Relaxed structures: F-43m InSb(110) on Fm-3m NaH(100)

3 cells of InSb(110) on 8 of NaH(100), with [001] along [011]; the film is strained by +3.1% and −2.8% in the plane and −0.6% along its normal. The learned potential PET-MAD placed the film on the substrate, for up to three pairs of terminations. DFT then relaxed up to 6 Å on each side of the interface, with the rest of the substrate held and the rest of the film rigid, and the same atoms of each slab alone.

The interface (64 H, 30 In, 64 Na and 30 Sb atoms), relaxed in r2SCAN+rVV10:
188
Lattice="6.7302 0 0 0 13.4605 0 0 0 53.76" pbc="T T F"
H 3.363 0.004 6.601
H 6.728 0.004 6.601
Na 1.685 1.683 6.622
Na 5.05 1.683 6.622
H 3.363 3.369 6.601
H 6.728 3.369 6.601
Na 1.685 5.048 6.622
Na 5.05 5.048 6.622
H 3.363 6.734 6.601
H 6.728 6.734 6.601
Na 1.685 8.413 6.622
Na 5.05 8.413 6.622
H 3.363 10.099 6.601
H 6.728 10.099 6.601
Na 1.685 11.778 6.622
Na 5.05 11.778 6.622
Na 0.01 0.007 8.991
Na 3.375 0.007 8.991
H 1.685 1.69 8.997
H 5.051 1.69 8.997
Na 0.01 3.372 8.991
Na 3.375 3.372 8.991
H 1.685 5.055 8.997
H 5.051 5.055 8.997
Na 0.01 6.737 8.991
Na 3.375 6.737 8.991
H 1.685 8.42 8.997
H 5.051 8.42 8.997
Na 0.01 10.102 8.991
Na 3.375 10.102 8.991
H 1.685 11.785 8.997
H 5.051 11.785 8.997
H 0 0 11.365
H 3.365 0 11.365
Na 1.683 1.683 11.365
Na 5.048 1.683 11.365
H 0 3.365 11.365
H 3.365 3.365 11.365
Na 1.683 5.048 11.365
Na 5.048 5.048 11.365
H 0 6.73 11.365
H 3.365 6.73 11.365
Na 1.683 8.413 11.365
Na 5.048 8.413 11.365
H 0 10.095 11.365
H 3.365 10.095 11.365
Na 1.683 11.778 11.365
Na 5.048 11.778 11.365
Na 0 0 13.744
Na 3.365 0 13.744
H 1.683 1.683 13.744
H 5.048 1.683 13.744
Na 0 3.365 13.744
Na 3.365 3.365 13.744
H 1.683 5.048 13.744
H 5.048 5.048 13.744
Na 0 6.73 13.744
Na 3.365 6.73 13.744
H 1.683 8.413 13.744
H 5.048 8.413 13.744
Na 0 10.095 13.744
Na 3.365 10.095 13.744
H 1.683 11.778 13.744
H 5.048 11.778 13.744
H 0 0 16.124
H 3.365 0 16.124
Na 1.683 1.683 16.124
Na 5.048 1.683 16.124
H 0 3.365 16.124
H 3.365 3.365 16.124
Na 1.683 5.048 16.124
Na 5.048 5.048 16.124
H 0 6.73 16.124
H 3.365 6.73 16.124
Na 1.683 8.413 16.124
Na 5.048 8.413 16.124
H 0 10.095 16.124
H 3.365 10.095 16.124
Na 1.683 11.778 16.124
Na 5.048 11.778 16.124
Na 0 0 18.503
Na 3.365 0 18.503
H 1.683 1.683 18.503
H 5.048 1.683 18.503
Na 0 3.365 18.503
Na 3.365 3.365 18.503
H 1.683 5.048 18.503
H 5.048 5.048 18.503
Na 0 6.73 18.503
Na 3.365 6.73 18.503
H 1.683 8.413 18.503
H 5.048 8.413 18.503
Na 0 10.095 18.503
Na 3.365 10.095 18.503
H 1.683 11.778 18.503
H 5.048 11.778 18.503
Na 1.703 1.705 20.816
H 3.394 3.365 20.793
H 6.699 3.365 20.824
Na 1.702 5.023 20.817
Na 5.01 8.397 20.794
Na 5.009 11.797 20.793
Na 5.026 1.691 20.899
Na 5.028 5.04 20.9
H 3.406 6.768 20.868
H 6.685 6.803 20.915
H 3.428 10.096 20.939
H 3.405 13.424 20.86
H 6.684 13.387 20.915
Na 1.747 8.383 20.962
Na 1.748 11.812 20.962
H 6.634 10.094 21.085
H 1.713 1.767 22.964
H 1.713 4.962 22.968
H 5.011 1.678 23.241
Na 3.344 3.367 23.195
H 5.013 5.056 23.245
H 1.728 8.323 23.227
H 1.725 11.874 23.223
Na 0.09 0.201 23.266
Na 0.068 3.364 23.319
Na 0.09 6.531 23.265
Na 0.256 10.093 23.346
Na 3.211 0.226 23.645
Na 3.212 6.518 23.631
Na 3.088 10.104 24.156
H 4.938 8.106 24.714
H 4.923 12.132 24.727
Sb 0.775 1.128 26.204
Sb 0.787 5.665 26.207
Sb 0.811 10.129 26.335
In 5.811 7.927 26.412
In 5.802 12.324 26.417
In 6.082 3.4 26.957
In 2.244 1.074 28.613
In 2.248 5.723 28.619
Sb 4.013 7.903 28.603
Sb 4.006 12.35 28.607
Sb 3.884 3.398 28.669
In 2.288 10.124 28.679
Sb 0.613 1.154 30.93
In 5.639 3.396 30.93
Sb 0.613 5.64 30.93
In 5.639 7.883 30.93
Sb 0.613 10.127 30.93
In 5.639 12.37 30.93
In 2.274 1.153 33.223
Sb 3.978 3.397 33.223
In 2.274 5.64 33.223
Sb 3.978 7.884 33.223
In 2.274 10.127 33.223
Sb 3.978 12.371 33.223
Sb 0.613 1.154 35.517
In 5.639 3.396 35.516
Sb 0.613 5.64 35.517
In 5.639 7.883 35.516
Sb 0.613 10.127 35.517
In 5.639 12.37 35.516
In 2.274 1.153 37.81
Sb 3.978 3.397 37.81
In 2.274 5.64 37.81
Sb 3.978 7.884 37.81
In 2.274 10.127 37.81
Sb 3.978 12.371 37.81
Sb 0.613 1.154 40.103
In 5.639 3.396 40.103
Sb 0.613 5.64 40.103
In 5.639 7.883 40.103
Sb 0.613 10.127 40.103
In 5.639 12.37 40.103
In 2.274 1.153 42.396
Sb 3.978 3.397 42.396
In 2.274 5.64 42.396
Sb 3.978 7.884 42.396
In 2.274 10.127 42.396
Sb 3.978 12.371 42.396
Sb 0.564 1.158 44.659
In 5.585 3.402 44.748
Sb 0.564 5.645 44.659
In 5.585 7.889 44.748
Sb 0.564 10.132 44.659
In 5.585 12.376 44.748
In 2.75 1.157 46.392
In 2.75 5.643 46.392
In 2.75 10.13 46.392
Sb 4.168 3.4 47.226
Sb 4.168 7.887 47.226
Sb 4.168 12.374 47.226

The strained slab of F-43m InSb(110) alone (30 In and 30 Sb atoms), relaxed in r2SCAN+rVV10:
60
Lattice="6.7302 0 0 0 13.4605 0 0 0 34.56" pbc="T T F"
Sb 0.838 1.154 6.701
Sb 0.838 5.641 6.701
Sb 0.839 10.128 6.7
In 6.145 3.398 7.549
In 6.145 7.885 7.549
In 6.145 12.371 7.548
In 2.238 1.154 9.177
In 2.238 5.641 9.177
In 2.238 10.128 9.177
Sb 3.955 3.397 9.288
Sb 3.955 7.884 9.288
Sb 3.955 12.371 9.288
Sb 0.645 1.151 11.545
In 5.671 3.393 11.545
Sb 0.645 5.637 11.545
In 5.671 7.88 11.545
Sb 0.645 10.124 11.545
In 5.671 12.367 11.545
In 2.306 1.15 13.839
Sb 4.01 3.394 13.839
In 2.306 5.637 13.839
Sb 4.01 7.881 13.839
In 2.306 10.123 13.839
Sb 4.01 12.368 13.839
Sb 0.645 1.151 16.132
In 5.671 3.393 16.132
Sb 0.645 5.637 16.132
In 5.671 7.88 16.132
Sb 0.645 10.124 16.132
In 5.671 12.367 16.132
In 2.306 1.15 18.425
Sb 4.01 3.394 18.425
In 2.306 5.637 18.425
Sb 4.01 7.881 18.425
In 2.306 10.123 18.425
Sb 4.01 12.368 18.425
Sb 0.645 1.151 20.718
In 5.671 3.393 20.718
Sb 0.645 5.637 20.718
In 5.671 7.88 20.718
Sb 0.645 10.124 20.718
In 5.671 12.367 20.718
In 2.306 1.15 23.012
Sb 4.01 3.394 23.012
In 2.306 5.637 23.012
Sb 4.01 7.881 23.012
In 2.306 10.123 23.012
Sb 4.01 12.368 23.012
Sb 0.596 1.155 25.274
Sb 0.596 5.642 25.274
Sb 0.596 10.129 25.274
In 5.617 3.399 25.364
In 5.617 7.886 25.364
In 5.617 12.373 25.364
In 2.781 1.154 27.007
In 2.781 5.64 27.007
In 2.781 10.127 27.007
Sb 4.2 3.397 27.842
Sb 4.2 7.884 27.842
Sb 4.2 12.371 27.842
